Relaxed structures from a DFT study of gaseous SiFCl3; name: trichlorofluorosilane

They can include metastable forms and fragments. An ion may have rearranged or come apart. Learned potentials proposed many of the starting structures.

The cation of SiFCl3 (3 Cl, 1 F and 1 Si atoms, charge +1, doublet), relaxed in ωB97X-D3(BJ):
5
pbc="F F F"
Si 0.016 -0.145 -0.22
F 1.219 -0.984 -0.719
Cl 0.633 1.7 0.481
Cl -0.295 -0.42 1.806
Cl -1.574 -0.151 -1.349

The anion of SiFCl3 (3 Cl, 1 F and 1 Si atoms, charge -1, doublet), relaxed in ωB97X-D3(BJ):
5
pbc="F F F"
Si 0.019 0.157 0.254
F 1.246 -0.746 -0.301
Cl 0.874 2.093 -0.509
Cl -0.654 -1.375 1.758
Cl -1.486 -0.131 -1.203
